Relaxed surfaces of Cd2ZnMgS4 (I-4)

Miller indices refer to the conventional cell with roughly a = 5.7 Å, c = 11.2 Å. A slab's termination, or an adsorbate's site, needn't be the most stable one. Unless it was free, the lattice is the bulk crystal's, which may come from another functional.

A (110) slab (6 Cd, 3 Mg, 12 S and 3 Zn atoms), relaxed in r2SCAN+rVV10 with the first 8 atoms held:
24
Lattice="6.933 0 0 -2.2691 6.5512 0 0 0 24.6144" pbc="T T F"
S 3.417 2.43 11.211
Mg 3.467 0 11.334
Cd -1.135 3.276 11.334
S -1.115 5.803 11.456
Zn 0 0 13.344
Cd 2.332 3.276 13.344
S 2.449 5.81 13.285
S -0.025 2.335 13.403
S -1.257 5.755 7.074
S 3.386 2.596 7.289
Cd 3.151 0.196 7.711
Mg 5.553 3.473 7.662
S 0.129 2.519 9.263
Zn 2.369 3.259 9.25
Cd -2.245 6.524 9.263
S 2.323 5.604 9.395
S -1.143 5.684 15.192
Mg -1.104 3.265 15.426
Cd 1.236 6.505 15.441
S 3.511 2.496 15.464
Zn 2.048 3.482 16.901
Cd 6.652 0.197 16.961
S 0.059 2.583 17.441
S 2.277 5.624 17.561

A (110) slab (12 Cd, 6 Mg, 24 S and 6 Zn atoms), relaxed in r2SCAN+rVV10:
48
Lattice="8.0418 0 0 0 11.2959 0 0 0 26.4427" pbc="T T F"
S 4.23 10.385 6.934
S 0.237 4.588 7.007
Cd 3.195 8.547 7.862
Mg 0.068 2.582 8.039
Zn 4.139 0.073 8.924
Zn 7.876 5.656 8.872
S 6.069 7.125 8.932
S 1.969 1.319 9.053
S 6.152 1.45 9.165
S 1.984 7.016 9.275
Cd 4.151 5.759 9.559
Cd 0.018 -0.001 9.845
S 7.968 4.372 11.015
S 3.985 10.043 10.988
Cd 1.876 2.76 11.141
Cd 5.898 8.344 11.095
Mg 6.132 2.78 11.214
S 4.055 4.053 11.316
Mg 2.151 8.429 11.259
S 0.038 9.601 11.55
Zn 4.025 5.509 13.145
S 1.829 1.3 13.243
S 6.222 1.315 13.182
Cd 8.028 5.642 13.221
S 2.192 6.948 13.2
Cd 4.035 11.29 13.222
S 5.841 6.963 13.26
Zn 8.038 11.157 13.298
S 3.983 3.953 14.893
S 8.007 9.701 15.126
Mg 1.87 2.781 15.184
Mg 5.93 8.428 15.229
Cd 6.165 2.696 15.347
Cd 2.145 8.408 15.301
S 4.095 10.02 15.428
S 0.036 4.395 15.455
Cd 4.003 5.647 16.598
Cd 7.912 0.112 16.884
S 2.037 1.368 17.168
S 5.911 7.098 17.278
S 2.052 6.967 17.39
S 5.994 1.477 17.511
Zn 7.923 5.721 17.519
Zn 4.187 0.008 17.57
Mg 3.953 8.23 18.404
Cd 0.826 2.899 18.58
S 3.784 10.236 19.436
S 7.833 4.737 19.509

A (102) slab (12 Cd, 6 Mg, 24 S and 6 Zn atoms), relaxed in r2SCAN+rVV10 with the first 16 atoms held:
48
Lattice="5.6864 0 0 0 16.0293 0 0 0 24.5796" pbc="T T F"
S 4.22 14.063 11.197
S 4.394 2.035 11.31
Zn 0 3.98 11.315
Cd 0 7.987 11.315
Cd 0 11.995 11.315
Mg 0 16.002 11.315
S 4.31 5.866 11.379
S 4.136 9.986 11.373
S 1.377 4.031 13.201
Cd 2.843 1.963 13.318
Mg 2.843 5.97 13.318
S 1.55 8.032 13.313
Zn 2.843 9.977 13.318
Cd 2.843 13.985 13.318
S 1.466 11.863 13.382
S 1.293 15.983 13.376
S 4.208 2.083 7.068
S 4.299 6.088 7.152
S 4.016 14.007 7.228
S 4.217 9.877 7.255
Mg 5.395 4.049 7.643
Cd 5.337 12.002 7.742
Cd 5.33 16.026 7.712
Zn 5.311 7.991 7.774
Cd 2.905 2 9.221
Cd 2.895 5.997 9.238
S 1.392 8.05 9.212
Zn 2.879 14.016 9.238
Mg 2.855 9.996 9.251
S 1.573 12.069 9.319
S 1.338 3.991 9.392
S 1.497 15.913 9.382
S 4.27 10.009 15.18
S 4.421 14.039 15.311
S 4.323 1.839 15.372
Cd 0.053 3.944 15.402
S 4.162 5.94 15.356
Cd 0.046 7.94 15.401
Mg 0.024 11.966 15.39
Zn 0.044 15.991 15.391
Zn 2.472 5.933 16.883
Cd 2.492 9.896 16.913
Cd 2.487 13.985 16.89
Mg 2.547 1.95 16.972
S 1.237 0.018 17.363
S 1.484 4.007 17.468
S 1.393 7.792 17.531
S 1.263 11.941 17.47

A (103) slab (16 Cd, 8 Mg, 32 S and 8 Zn atoms), relaxed in r2SCAN+rVV10 with the first 22 atoms held:
64
Lattice="10.6178 0 0 3.0454 10.9575 0 0 0 26.9377" pbc="T T F"
S 1.513 0.921 11.513
S 3.036 6.4 11.513
Zn 4.527 4.644 11.899
Zn 6.05 10.123 11.899
S 5.143 0 12.331
S 6.665 5.479 12.331
Cd 8.313 3.591 12.684
Cd 9.836 9.07 12.684
S 10.606 4.564 13.132
S 12.128 10.042 13.132
Cd 1.482 2.539 13.469
Cd 3.004 8.018 13.469
S 3.851 3.403 13.759
S 5.374 8.881 13.759
Mg 5.268 1.487 14.254
Mg 6.791 6.966 14.254
S 7.563 2.191 14.653
S 9.086 7.67 14.653
Zn 9.054 0.435 15.039
Zn 10.577 5.913 15.039
S 0.575 1.269 15.471
S 2.097 6.748 15.471
S 2.364 0.6 7.318
S 4.019 6.975 7.283
Cd 4.137 9.485 7.349
S 7.617 5.278 8.237
Mg 5.246 5.119 8.286
S 9.303 10.811 8.282
Mg 7.045 10.243 8.423
S 11.218 4.231 9.028
S 12.784 9.788 9.137
Zn 9.027 3.803 9.175
Zn 10.577 9.258 9.236
Cd 2.029 2.208 9.332
Cd 3.638 7.772 9.635
S 4.399 3.396 9.853
S 6.069 8.748 10.037
Cd 5.96 1.416 10.281
Cd 7.597 6.732 10.283
S 8.372 2.148 10.624
S 9.981 7.576 10.635
Mg 11.4 5.574 11.016
Mg 9.852 0.249 11.11
Cd 5.25 10.362 15.825
Cd 3.626 4.77 15.924
S 5.997 5.814 16.24
S 4.533 0.345 16.262
Cd 7.618 3.89 16.647
Cd 9.076 9.285 16.66
S 11.485 10.086 16.866
S 10.018 4.703 17.032
Mg 2.438 8.127 17.329
Mg 0.758 2.593 17.569
Zn 4.633 2.1 17.722
Zn 6.342 7.464 17.756
S 4.648 8.995 17.853
S 2.941 3.522 17.963
Cd 8.237 1.09 18.446
Cd 10.238 6.715 18.601
S 6.545 2.778 18.675
S 8.219 8.145 18.751
S 10.437 1.361 19.551
S 12.376 7.586 19.573
Cd 2.768 9.89 19.564

A (114) slab (10 Cd, 5 Mg, 20 S and 5 Zn atoms), relaxed in r2SCAN+rVV10 with the first 16 atoms held:
40
Lattice="8.0418 0 0 4.0209 9.827 0 0 0 24.9456" pbc="T T F"
S 6.154 2.408 10.823
S 1.888 2.505 10.754
Cd 6.031 9.805 10.758
Mg 10.052 9.805 10.758
S 4.08 5.782 11.812
Cd 4.021 3.246 11.913
Zn 8.042 3.246 11.913
S 7.982 5.581 11.953
Mg 6.031 6.514 13.069
Cd 10.052 6.514 13.069
S 6.154 8.944 13.134
S 9.93 9.041 13.065
S 8.101 2.491 14.123
Cd 4.021 9.783 14.224
Zn 8.042 9.783 14.224
S 3.961 2.29 14.264
S 8.093 2.732 7.041
S 3.96 2.563 7.126
Cd 8.038 0.676 8.088
Zn 4.022 0.762 8.188
S 10.171 5.84 8.337
S 5.89 5.957 8.298
Mg 2.008 3.472 8.362
Cd 6.028 3.5 8.377
Cd 8.034 6.235 9.475
Zn 4.005 6.301 9.514
S 8.109 8.959 9.557
S 3.957 8.789 9.699
S 5.728 5.685 15.366
Cd 6.041 3.118 15.499
Mg 1.991 3.226 15.455
S 9.968 5.707 15.505
Zn 3.781 6.855 16.032
Cd 7.682 6.944 16.095
S 8.689 9.089 16.362
S 4.547 8.858 16.554
Cd 3.832 1.268 17.519
Mg 7.893 1.098 17.554
S 1.771 2.505 17.745
S 5.996 2.466 17.903

A (110) slab (12 Cd, 6 Mg, 24 S and 6 Zn atoms), relaxed in r2SCAN+rVV10:
48
Lattice="8.0418 0 0 0 11.2959 0 0 0 26.5616" pbc="T T F"
S 6.167 1.35 7.043
S 1.861 1.429 7.177
Zn 8.035 0.371 7.745
Cd 4.015 0.451 7.706
Cd 6.06 3.016 8.996
S 3.955 4.341 8.974
Mg 1.983 2.973 9.091
S 7.987 9.794 9.109
S 0.06 4.399 9.258
S 4.055 9.802 9.354
Mg 6.044 8.538 9.684
Cd 1.971 8.577 9.838
S 2.126 1.335 11.063
S 5.895 1.346 11.133
Cd 4.02 5.386 11.178
Zn 8.024 5.448 11.238
Cd 8.021 0.019 11.317
S 6.13 6.872 11.335
Zn 4.021 11.28 11.294
S 1.899 6.834 11.519
Mg 6.015 2.709 13.134
S 3.954 9.832 13.123
Cd 2.028 2.715 13.169
S 7.98 4.16 13.211
S 4.088 4.184 13.438
Mg 2.027 8.357 13.428
Cd 6.014 8.363 13.393
S 0.062 9.808 13.351
S 6.143 1.186 15.043
S 1.912 1.224 15.226
Cd 0.021 5.667 15.244
Zn 4.021 5.632 15.267
Zn 0.018 11.095 15.323
S 2.147 6.994 15.428
Cd 4.021 11.034 15.384
S 5.916 6.982 15.499
Cd 6.071 2.93 16.724
Mg 1.998 2.89 16.878
S 3.986 4.154 17.208
S 7.982 10.047 17.304
S 0.055 4.146 17.452
Mg 6.059 8.621 17.471
Cd 1.982 8.664 17.565
S 4.087 9.989 17.588
Zn 0.007 6.019 18.817
Cd 4.027 6.099 18.856
S 6.18 7.077 19.385
S 1.875 6.998 19.519
